Relaxed structures from a DFT study of interstitial H near the interface of amorphous HfO2 on amorphous InGaZn4O7

They can include metastable forms and reference structures, such as a clean host or a free molecule. Learned potentials proposed many of the starting structures, and made any amorphous part.

A periodic cell (Ga11HHf40In11O157Zn44, charge -1), relaxed in r2SCAN:
264
Lattice="11 0 0 0 11 0 0 0 26.5684" pbc="T T T"
O 4.372 8.58 0.128
O 10.938 7.083 0.56
O 2.93 6.44 0.653
In 1.476 2.494 0.809
O 6.754 8.932 0.914
O 9.701 9.464 0.897
Zn 0.132 10.764 1.037
Zn 7.331 7.075 1.117
O 6.165 5.514 1.318
Zn 5.899 1.754 1.407
O 1.268 4.446 1.45
Zn 2.844 8.332 1.447
O 1.846 9.934 1.444
O 5.162 10.942 1.513
In 7.969 10.476 1.587
O 10.856 1.552 2.004
Zn 4.417 5.99 1.959
Zn 3.313 0.027 2.118
Zn 10.157 7.9 2.184
O 7.799 1.41 2.306
O 2.63 1.835 2.436
Zn 5.518 9.107 2.51
O 5.411 3.195 2.572
O 8.898 4.096 2.672
Zn 6.923 4.333 2.694
Ga 9.298 2.331 2.765
O 8.416 7.225 2.782
O 4.217 7.766 2.868
Zn 1.47 5.136 3.198
O 3.453 5.372 3.584
O 0.116 6.472 3.646
O 7.031 9.923 3.574
Zn 0.989 1.808 3.681
In 3.742 3.173 3.723
O 10.26 9.138 3.909
O 3.979 10.559 3.978
In 9.042 5.683 4.117
Zn 5.774 0.2 4.385
O 1.72 3.483 4.419
O 9.962 1.85 4.502
O 2.187 8.334 4.547
Zn 8.205 8.68 4.465
O 7.087 4.864 4.615
Ga 3.598 6.992 4.611
Zn 10.153 10.914 4.7
Ga 0.409 7.92 4.762
O 1.266 0.267 5.047
O 5.037 2.032 5.022
Ga 2.74 10.008 5.148
Zn 6.377 3.335 5.464
O 8.286 7.177 5.664
O 5.05 7.359 5.691
Zn 1.053 4.651 5.9
O 10.05 4.927 5.855
Zn 9.569 3.03 6.103
Zn 6.523 6.127 6.085
O 8.876 10.359 6.059
O 2.387 6.07 6.172
O 5.993 10.807 6.381
Ga 1.201 1.322 6.603
O 0.108 7.913 6.574
O 7.767 2.395 6.701
Zn 4.703 1.302 6.779
Zn 5.317 8.932 6.809
Ga 7.678 0.477 6.901
O 0.477 2.966 6.914
O 5.336 4.468 6.852
O 3.281 9.453 6.864
O 2.874 1.091 7.321
In 9.471 6.544 7.316
Zn 10.184 9.55 7.325
Zn 3.703 5.296 7.428
Zn 2.025 7.679 7.514
O 0.102 0.27 7.654
O 7.605 5.542 7.944
In 6.561 3.678 8.419
O 6.263 8.34 8.425
O 5.227 2.025 8.52
Ga 2.705 10.456 8.453
O 7.726 0.274 8.712
Zn 0.576 3.807 8.744
O 10.676 5.529 8.719
O 3.506 6.883 8.7
O 9.379 8.385 8.709
O 2.556 4.152 8.875
O 1.503 9.081 8.852
Zn 3.315 2.389 9.239
Ga 0.246 0.94 9.385
In 6.753 6.499 9.599
Zn 4.571 8.333 9.645
O 4.24 10.282 9.596
Zn 5.822 0.574 9.652
O 2.058 0.797 9.731
O 10.38 2.519 9.685
In 7.732 9.381 9.816
O 5.34 4.949 10.022
In 10.922 8.929 10.245
Zn 8.452 1.48 10.28
O 7.365 3.163 10.388
In 3.275 5.583 10.37
O 10.161 10.873 10.36
Ga 10.307 5.903 10.456
O 8.463 6.094 10.855
O 0.577 7.112 11.003
O 6.35 8.059 10.956
O 7.063 0.078 11.095
O 4.099 2.146 11.07
H 1.499 2.755 11.08
Zn 5.589 3.401 11.357
In 3.379 0.095 11.516
O 3.81 7.427 11.452
O 9.033 8.876 11.487
Zn 8.491 4.24 11.623
O 10.502 4.556 11.723
Zn 10.933 2.606 11.761
O 1.643 9.926 11.919
Zn 2.088 8.059 12.012
O 9.165 1.692 12.243
O 2.473 4.934 12.196
Zn 9.399 10.69 12.198
Zn 2.595 2.817 12.334
Zn 8.233 7.406 12.464
Ga 5.207 8.089 12.537
O 4.817 9.885 12.529
Zn 6.466 10.856 12.926
Zn 0.653 5.555 13.024
O 5.191 4.041 13.172
O 0.867 1.74 13.368
O 6.469 7.044 13.44
O 3.713 0.982 13.49
O 8.231 4.142 13.558
Zn 1.031 10.83 13.599
O 1.439 7.315 13.654
O 6.571 1.663 13.773
Ga 8.315 2.3 13.812
Zn 3.571 5.061 13.801
O 9.512 6.712 13.824
O 10.191 10.015 13.848
Zn 6.526 5.099 13.998
O 2.928 3.234 14.329
Zn 10.708 8.161 14.253
O 7.189 9.605 14.279
Hf 4.815 2.279 14.641
O 4.458 8.341 14.62
Zn 4.071 10.358 14.607
O 0.025 4.42 14.661
O 2.087 10.013 15.047
Hf 1.111 2.8 15.09
O 9.281 1.51 15.152
Hf 9.305 5.328 15.317
Hf 2.526 7.851 15.359
Hf 8.772 10.336 15.381
O 3.106 5.918 15.454
Hf 6.53 7.888 15.501
O 7.287 5.936 15.62
O 4.805 0.773 16.029
O 5.135 3.864 15.978
O 0.601 7.824 16.055
O 8.469 8.36 16.13
O 8.268 3.794 16.215
O 0.735 1.329 16.35
O 7.602 0.43 16.621
O 10.32 9.988 16.588
O 2.021 3.496 16.844
O 5.338 6.561 16.989
O 5.849 9.125 16.964
Hf 1.333 10.409 17.018
Hf 3.501 4.814 17.148
O 9.801 6.032 17.136
Hf 8.832 2.082 17.188
O 2.884 8.787 17.168
Hf 6.654 4.685 17.356
Hf 10.149 8.03 17.453
Hf 5.862 0.099 17.676
O 10.297 3.508 18.05
Hf 4.474 7.953 18.165
O 2.146 0.657 18.319
O 7.279 2.798 18.272
O 10.114 0.986 18.38
Hf 0.999 2.284 18.382
O 3.024 6.296 18.447
O 4.943 4.258 18.504
O 0.437 9.326 18.613
O 7.68 5.791 18.735
O 8.797 8.627 18.937
O 4.72 9.889 18.95
O 7.415 0.206 19.094
O 5.104 1.498 19.221
Hf 9.582 5.103 19.17
O 2.302 3.791 19.29
O 0.264 6.787 19.307
Hf 9.29 10.597 19.608
O 5.61 7.419 19.826
Hf 4.175 3.216 20.078
Hf 1.809 5.633 20.149
Hf 7.182 1.971 20.316
O 8.647 3.596 20.346
Hf 7.65 7.658 20.29
Hf 1.048 8.75 20.412
O 0.611 1.966 20.46
Hf 4.339 10.953 20.56
O 10.918 4.655 20.748
O 2.39 10.262 20.656
O 2.663 7.531 20.791
O 8.934 1.097 20.895
O 8.943 6.356 20.946
O 10.838 10.302 21.043
O 5.887 3.407 21.109
O 3.335 1.657 21.182
O 3.57 4.976 21.245
O 8.314 9.479 21.308
O 6.125 0.509 21.462
Hf 10.027 2.712 21.521
Hf 4.676 7.316 21.678
Hf 1.56 0.74 21.815
O 4.717 9.397 21.864
O 10.931 7.905 22.052
O 6.7 7.928 22.163
O 1.374 5.835 22.356
Hf 10.173 5.859 22.491
O 7.808 2.5 22.69
O 5.738 5.846 22.669
Hf 6.593 9.991 22.693
O 10.815 1.109 22.939
O 1.68 3.127 22.881
Hf 9.907 9.824 22.877
Hf 6.507 4.021 22.992
O 1.482 9.668 23.032
O 10.273 3.887 23.192
Hf 2.895 4.556 23.157
O 3.594 7.301 23.395
Hf 1.556 7.642 23.431
O 8.264 5.441 23.468
O 4.595 3.415 23.622
O 8.277 10.835 23.566
O 2.375 0.904 23.768
O 8.85 8.205 23.778
Hf 7.093 7.042 24.103
O 5.705 0.558 24.25
Hf 0.485 2.425 24.475
O 10.963 6.693 24.487
O 6.069 8.863 24.503
Hf 7.737 1.46 24.639
Hf 4.045 1.811 24.846
O 2.452 5.636 24.84
O 10.708 9.697 24.814
Zn 9.104 4.1 24.9
O 7.148 3.53 24.997
Hf 1.799 10.379 25.007
O 9.518 2.057 25.121
O 5.588 6.078 25.271
O 2.107 8.361 25.273
O 2.363 2.899 25.51
Hf 3.897 7.119 25.476
O 10.958 4.084 25.72
Hf 9.84 8.065 25.652
O 3.635 10.978 25.78
O 8.173 6.978 25.921
O 0.807 0.869 26.046
Hf 5.545 10.144 26.062
O 7.263 0.362 26.324
Zn 5.877 4.355 26.282
O 5.045 2.571 26.388
Hf 1.071 5.621 26.382

A periodic cell (Ga11HHf40In11O157Zn44, charge +1), relaxed in r2SCAN:
264
Lattice="11 0 0 0 11 0 0 0 26.5684" pbc="T T T"
O 4.391 8.613 0.117
O 10.949 7.111 0.545
O 2.958 6.462 0.649
In 1.47 2.512 0.853
O 6.77 8.963 0.908
O 9.714 9.487 0.872
Zn 0.143 10.785 1.042
Zn 7.333 7.105 1.105
O 6.17 5.545 1.308
Zn 5.891 1.791 1.423
Zn 2.857 8.364 1.416
O 1.868 9.969 1.416
O 1.288 4.476 1.481
O 5.172 10.975 1.51
In 7.985 10.507 1.578
O 10.855 1.56 2.015
Zn 4.418 5.996 1.966
Zn 3.324 0.051 2.135
Zn 10.178 7.92 2.177
O 7.783 1.435 2.309
O 2.62 1.844 2.477
Zn 5.532 9.149 2.499
O 5.373 3.238 2.568
O 8.902 4.109 2.635
Zn 6.923 4.334 2.661
Ga 9.295 2.344 2.759
O 8.429 7.241 2.775
O 4.229 7.804 2.842
Zn 1.469 5.168 3.232
O 3.447 5.427 3.627
O 0.118 6.513 3.649
O 7.058 9.942 3.575
Zn 0.977 1.82 3.716
In 3.728 3.197 3.745
O 10.253 9.165 3.913
O 4.003 10.572 3.981
In 9.055 5.677 4.086
Zn 5.8 0.239 4.37
O 1.712 3.505 4.436
Zn 8.21 8.639 4.407
O 9.951 1.86 4.497
O 7.093 4.849 4.576
Ga 3.612 7.088 4.556
O 2.191 8.369 4.585
Zn 10.143 10.926 4.727
Ga 0.41 7.956 4.776
O 1.284 0.308 5.108
O 5.023 2.065 5.057
Ga 2.757 10.047 5.168
Zn 6.371 3.357 5.488
O 8.241 7.164 5.666
O 5.02 7.409 5.684
O 10.037 4.925 5.827
Zn 1.028 4.637 5.918
Zn 6.497 6.172 5.946
Zn 9.562 3.037 6.085
O 8.964 10.425 6.171
O 2.318 6.026 6.313
O 6.055 10.836 6.359
O 0.041 7.931 6.565
Ga 1.214 1.342 6.67
O 7.785 2.41 6.736
Zn 5.367 8.997 6.734
Zn 4.665 1.223 6.772
O 0.425 2.957 6.949
O 5.488 4.609 6.901
O 3.392 9.656 6.868
Ga 7.706 0.499 6.952
In 9.494 6.533 7.289
Zn 3.761 5.296 7.384
Zn 10.215 9.548 7.425
O 2.865 1.196 7.468
O 0.267 0.2 7.784
Zn 1.646 7.265 7.819
O 7.882 5.393 8.138
O 6.396 8.289 8.317
In 6.685 3.614 8.412
O 5.309 2.008 8.466
Ga 2.613 10.372 8.461
O 0.107 5.793 8.555
Zn 0.745 3.935 8.691
O 7.72 0.246 8.767
O 2.719 4.11 8.847
O 3.519 6.854 8.815
O 9.428 8.353 8.805
O 1.479 8.93 8.929
Zn 3.374 2.307 9.185
Zn 4.655 8.32 9.358
Ga 0.289 0.927 9.492
Zn 5.711 0.547 9.648
In 6.837 6.424 9.598
O 4.207 10.194 9.565
O 10.816 2.643 9.834
In 7.707 9.326 9.775
O 2.079 0.685 9.882
O 5.474 4.835 10.035
Zn 10.281 5.936 10.27
Zn 8.252 1.289 10.447
O 7.448 3.073 10.429
In 3.488 5.462 10.354
In 10.947 8.888 10.412
O 10.136 10.885 10.423
O 6.003 7.915 10.823
O 4.179 1.996 11.005
O 8.428 6.085 10.963
O 6.872 10.946 11.108
Zn 5.654 3.279 11.371
O 0.439 7.067 11.392
O 8.903 8.88 11.509
In 3.349 10.86 11.492
Zn 8.495 4.262 11.614
H 1.413 4.425 11.629
Zn 10.722 2.58 11.793
O 2.374 4.389 11.838
O 10.619 4.559 11.781
O 1.597 9.719 11.971
O 3.701 6.727 12.17
Zn 2.09 7.883 12.232
O 9.063 1.589 12.326
Zn 9.38 10.624 12.254
Zn 2.823 2.457 12.393
Zn 8.265 7.38 12.511
Ga 5.162 7.867 12.528
O 4.694 9.645 12.596
O 1.02 1.804 12.955
Zn 6.343 10.761 12.957
O 5.129 4.005 13.139
Ga 0.086 5.82 13.084
O 3.729 0.877 13.446
O 6.543 7.022 13.431
O 8.212 4.111 13.548
Zn 3.48 5.104 13.619
Zn 1.06 10.863 13.69
O 6.529 1.625 13.8
O 1.348 7.03 13.843
Ga 8.264 2.281 13.902
Zn 6.494 5.07 13.941
O 9.59 6.686 13.874
O 10.196 10.002 13.879
O 2.918 3.204 14.314
O 7.153 9.593 14.294
Zn 10.759 8.235 14.466
O 10.945 4.424 14.563
Zn 4.045 10.212 14.613
Hf 4.789 2.228 14.692
O 4.492 8.196 14.789
Hf 1.087 2.732 14.941
O 2.135 9.659 14.89
O 9.356 1.574 15.214
Hf 9.236 5.233 15.444
O 3.108 5.728 15.435
Hf 8.734 10.331 15.378
Hf 2.579 7.678 15.517
Hf 6.494 7.854 15.538
O 1.042 0.883 15.564
O 7.265 5.895 15.598
O 4.732 0.677 16.019
O 5.071 3.748 16.039
O 8.497 8.336 16.086
O 8.174 3.739 16.238
O 0.644 7.878 16.213
O 7.505 0.493 16.489
O 10.28 9.984 16.585
O 1.782 3.336 16.755
Hf 1.324 10.32 16.882
O 5.39 6.594 17.02
O 5.897 9.122 17.023
Hf 3.354 4.626 17.136
O 9.79 6.031 17.173
O 2.9 8.82 17.222
Hf 8.697 2.041 17.284
Hf 6.571 4.732 17.4
Hf 10.106 8.047 17.517
Hf 5.837 0.097 17.663
O 1.966 0.744 18.073
O 10.216 3.517 18.066
Hf 4.484 7.948 18.208
O 10.182 1.023 18.269
O 2.952 6.265 18.261
O 7.238 2.932 18.367
Hf 0.896 2.332 18.503
O 4.868 4.295 18.501
O 7.653 5.827 18.748
O 0.311 9.444 18.662
O 7.551 0.398 18.937
O 8.716 8.71 18.899
O 4.753 9.9 18.975
O 5.084 1.507 19.196
O 2.314 3.833 19.159
Hf 9.524 5.104 19.212
O 0.289 6.906 19.312
Hf 9.378 10.624 19.585
O 5.63 7.436 19.836
Hf 4.176 3.241 20.092
Hf 1.829 5.698 20.073
Hf 7.208 2.02 20.349
Hf 7.653 7.719 20.303
O 8.644 3.664 20.416
Hf 1.072 8.789 20.383
O 0.644 2.014 20.504
O 2.764 7.582 20.591
O 2.395 10.331 20.562
Hf 4.352 10.99 20.56
O 10.955 4.691 20.711
O 8.999 1.153 20.84
O 8.983 6.431 20.924
O 5.879 3.442 21.105
O 10.883 10.365 21.067
O 3.335 1.687 21.193
O 3.538 4.99 21.176
O 8.353 9.539 21.271
O 6.174 0.52 21.404
Hf 10.042 2.757 21.572
Hf 4.682 7.405 21.678
Hf 1.584 0.728 21.855
O 4.699 9.467 21.899
O 10.952 8.005 22.06
O 6.706 8.009 22.158
O 1.394 5.957 22.3
Hf 10.203 5.921 22.481
O 5.731 5.902 22.624
O 7.811 2.533 22.656
Hf 6.584 10.059 22.726
O 10.833 1.172 22.939
O 1.709 3.249 22.945
Hf 9.886 9.878 22.86
Hf 6.528 4.087 22.978
O 1.639 9.732 23.016
Hf 2.928 4.678 23.132
O 10.288 3.966 23.196
O 8.261 5.502 23.425
O 3.556 7.297 23.36
Hf 1.528 7.719 23.471
O 4.608 3.496 23.626
O 8.281 10.9 23.553
O 2.353 1 23.797
O 8.834 8.274 23.776
Hf 7.103 7.089 24.095
O 5.721 0.595 24.213
Hf 0.533 2.469 24.5
O 10.941 6.724 24.465
O 6.054 8.897 24.499
Hf 7.744 1.518 24.653
O 10.776 9.681 24.743
O 2.438 5.682 24.845
Hf 4.057 1.894 24.85
Zn 9.134 4.152 24.9
O 7.184 3.593 24.967
Hf 1.844 10.432 25.027
O 9.536 2.103 25.094
O 5.594 6.111 25.239
O 2.133 8.406 25.294
Hf 3.905 7.153 25.466
O 2.396 2.923 25.59
Hf 9.844 8.101 25.646
O 10.977 4.11 25.737
O 3.668 0.037 25.766
O 8.181 7.003 25.905
O 0.807 0.892 26.047
Hf 5.558 10.184 26.06
O 7.288 0.384 26.305
Zn 5.907 4.404 26.262
O 5.123 2.599 26.364
Hf 1.092 5.637 26.411

A periodic cell (Ga11HHf40In11O157Zn44, charge +1), relaxed in r2SCAN:
264
Lattice="11 0 0 0 11 0 0 0 26.5684" pbc="T T T"
O 4.419 8.63 0.118
O 10.97 7.129 0.559
O 2.972 6.497 0.652
In 1.475 2.534 0.843
O 6.814 8.995 0.869
O 9.737 9.51 0.871
Zn 0.177 10.795 1.035
Zn 7.343 7.123 1.093
O 6.184 5.558 1.306
Zn 5.886 1.829 1.43
Zn 2.855 8.392 1.352
O 5.172 0.008 1.5
O 1.325 4.498 1.488
O 1.863 9.97 1.536
In 8.014 10.552 1.544
Zn 4.416 5.983 1.928
O 10.86 1.589 2.006
Zn 3.333 0.08 2.149
Zn 10.188 7.95 2.173
O 7.786 1.48 2.278
Zn 5.574 9.207 2.423
O 2.616 1.873 2.492
O 5.37 3.277 2.599
Ga 9.299 2.38 2.732
O 8.904 4.146 2.651
Zn 6.927 4.37 2.674
O 8.435 7.276 2.772
O 4.322 7.832 2.802
Zn 1.462 5.191 3.242
O 7.069 9.99 3.549
O 3.438 5.485 3.642
Zn 0.972 1.856 3.711
O 0.112 6.517 3.675
In 3.71 3.232 3.759
O 10.278 9.178 3.92
O 4.001 10.542 3.986
In 9.048 5.719 4.096
Zn 5.785 0.239 4.367
Ga 3.713 7.183 4.434
Zn 8.215 8.69 4.385
O 9.939 1.884 4.478
O 1.699 3.543 4.469
O 7.093 4.878 4.603
O 2.216 8.341 4.638
Zn 10.123 10.95 4.693
Ga 0.414 7.956 4.791
O 4.989 2.051 5.039
O 1.271 0.319 5.095
Ga 2.739 10.063 5.167
Zn 6.323 3.366 5.442
O 8.226 7.227 5.651
O 9.982 4.955 5.869
O 4.904 7.286 5.856
Zn 9.47 3.062 6.028
Zn 0.977 4.631 5.97
Zn 6.58 6.135 6.073
O 8.898 10.452 6.106
O 6.005 10.842 6.359
O 2.162 5.981 6.584
O 0.009 7.945 6.577
Ga 1.153 1.331 6.662
O 7.711 2.437 6.719
Zn 4.63 1.255 6.767
O 5.353 4.541 6.844
Zn 5.327 9.013 6.803
Ga 7.658 0.522 6.934
O 0.335 2.934 6.935
O 3.368 9.671 6.877
Zn 3.974 5.814 7.18
In 9.404 6.594 7.317
Zn 10.118 9.568 7.369
O 2.811 1.234 7.46
O 0.175 0.201 7.744
Zn 1.719 7.463 7.749
O 7.603 5.541 7.985
In 6.54 3.664 8.406
O 6.331 8.349 8.363
O 5.205 2.023 8.489
Ga 2.627 10.433 8.475
O 7.692 0.28 8.742
Zn 0.226 3.795 8.683
O 10.639 5.605 8.731
O 9.38 8.381 8.765
O 3.557 6.894 8.868
O 1.493 9.001 8.89
Zn 3.3 2.26 9.217
O 2.155 3.907 9.449
Ga 0.199 0.864 9.472
Zn 4.643 8.405 9.506
In 6.734 6.466 9.637
O 4.181 10.281 9.604
Zn 5.75 0.585 9.663
O 10.406 2.459 9.829
In 7.708 9.361 9.818
O 1.99 0.725 9.867
O 5.338 4.872 10.021
Zn 8.331 1.391 10.382
O 7.349 3.121 10.393
H 1.867 3.794 10.38
In 10.943 8.917 10.357
O 10.07 10.813 10.406
In 3.377 5.581 10.489
Ga 10.26 5.925 10.487
O 8.42 6.095 10.903
O 6.045 7.991 10.888
O 4.089 2.057 11.034
O 0.558 7.076 11.075
O 6.933 10.999 11.1
Zn 5.583 3.323 11.376
O 8.927 8.822 11.514
Zn 8.408 4.241 11.642
In 3.314 10.961 11.551
O 10.444 4.506 11.678
Zn 10.709 2.572 11.819
O 1.567 9.772 11.931
O 2.326 4.575 12.058
O 3.715 6.912 12.128
Zn 2.058 7.951 12.218
O 9.05 1.566 12.327
Zn 9.343 10.593 12.27
Zn 2.787 2.629 12.442
Zn 8.292 7.367 12.584
Ga 5.171 7.96 12.639
O 4.724 9.751 12.59
O 1.027 1.809 12.95
Zn 6.388 10.79 12.952
Zn 0.538 5.434 13.072
O 5.136 4.001 13.16
O 6.551 7 13.437
O 3.706 0.94 13.465
O 8.179 4.086 13.557
Zn 3.478 5.101 13.634
Zn 1.026 10.843 13.698
O 6.534 1.613 13.805
O 1.389 7.081 13.793
Ga 8.268 2.261 13.908
O 9.575 6.624 13.869
O 10.204 9.944 13.877
Zn 6.478 5.059 13.994
O 7.182 9.573 14.268
O 2.946 3.201 14.405
Zn 10.744 8.098 14.354
O 10.923 4.238 14.611
Zn 4.076 10.258 14.614
Hf 4.805 2.228 14.702
O 4.532 8.2 14.706
O 2.188 9.694 14.864
Hf 1.129 2.672 14.988
O 9.344 1.513 15.201
Hf 9.283 5.232 15.351
O 3.121 5.745 15.442
Hf 2.587 7.7 15.435
Hf 8.753 10.306 15.381
Hf 6.522 7.827 15.545
O 1 0.827 15.58
O 7.276 5.873 15.617
O 4.75 0.675 16.026
O 5.108 3.762 16.039
O 8.483 8.323 16.11
O 8.197 3.725 16.219
O 0.659 7.922 16.167
O 7.524 0.461 16.517
O 10.262 9.977 16.628
O 1.822 3.303 16.802
Hf 1.323 10.266 16.87
O 5.393 6.575 17.012
O 5.883 9.102 17.007
Hf 3.383 4.621 17.129
O 9.826 6.006 17.118
Hf 8.726 2.042 17.245
O 2.918 8.779 17.184
Hf 6.611 4.709 17.384
Hf 10.118 8.011 17.483
Hf 5.85 0.068 17.664
O 1.954 0.693 18.075
O 10.247 3.5 18.071
Hf 4.479 7.922 18.195
O 10.178 1.016 18.287
O 7.253 2.883 18.345
O 2.974 6.229 18.299
Hf 0.912 2.298 18.514
O 4.892 4.272 18.497
O 7.697 5.818 18.738
O 0.352 9.377 18.652
O 8.755 8.669 18.91
O 7.527 0.323 18.976
O 4.749 9.874 18.974
O 5.096 1.49 19.201
O 2.326 3.803 19.201
Hf 9.577 5.103 19.185
O 0.273 6.822 19.297
Hf 9.374 10.601 19.567
O 5.641 7.406 19.828
Hf 4.194 3.229 20.088
Hf 1.847 5.673 20.075
Hf 7.22 1.994 20.323
Hf 7.668 7.677 20.284
O 8.657 3.643 20.393
Hf 1.087 8.779 20.385
O 0.641 1.999 20.517
O 2.767 7.568 20.593
O 2.405 10.316 20.562
Hf 4.365 10.973 20.556
O 10.959 4.667 20.741
O 8.998 1.123 20.843
O 8.992 6.401 20.933
O 5.902 3.418 21.106
O 10.888 10.347 21.053
O 3.342 1.672 21.185
O 3.574 4.998 21.185
O 8.357 9.517 21.279
O 6.178 0.514 21.418
Hf 10.024 2.742 21.571
Hf 4.696 7.378 21.664
Hf 1.592 0.721 21.839
O 4.72 9.441 21.885
O 6.721 7.976 22.149
O 10.96 7.987 22.066
O 1.412 5.951 22.311
Hf 10.228 5.893 22.462
O 5.74 5.884 22.647
O 7.859 2.531 22.661
Hf 6.61 10.029 22.697
Hf 9.893 9.872 22.844
O 10.85 1.152 22.951
O 1.74 3.264 22.954
Hf 6.549 4.072 22.965
O 1.65 9.724 23
Hf 2.962 4.687 23.137
O 10.309 3.942 23.211
O 8.283 5.488 23.431
O 3.568 7.298 23.355
Hf 1.536 7.714 23.472
O 4.631 3.488 23.628
O 8.289 10.887 23.551
O 2.376 1.006 23.778
O 8.84 8.272 23.785
Hf 7.122 7.076 24.088
O 5.727 0.604 24.228
Hf 0.547 2.479 24.485
O 10.965 6.719 24.489
O 6.054 8.889 24.487
Hf 7.772 1.518 24.633
O 10.792 9.672 24.732
Hf 4.068 1.896 24.85
Zn 9.147 4.151 24.904
O 2.471 5.691 24.86
O 7.19 3.582 24.964
Hf 1.849 10.443 24.988
O 9.554 2.103 25.108
O 5.611 6.121 25.253
O 2.157 8.425 25.295
Hf 3.933 7.176 25.449
O 2.401 2.925 25.585
Hf 9.857 8.1 25.642
O 3.666 0.035 25.764
O 10.993 4.111 25.758
O 8.202 6.99 25.907
O 0.831 0.886 26.049
Hf 5.575 10.205 26.026
Zn 5.92 4.409 26.25
O 7.295 0.405 26.293
O 5.105 2.625 26.384
Hf 1.103 5.652 26.404
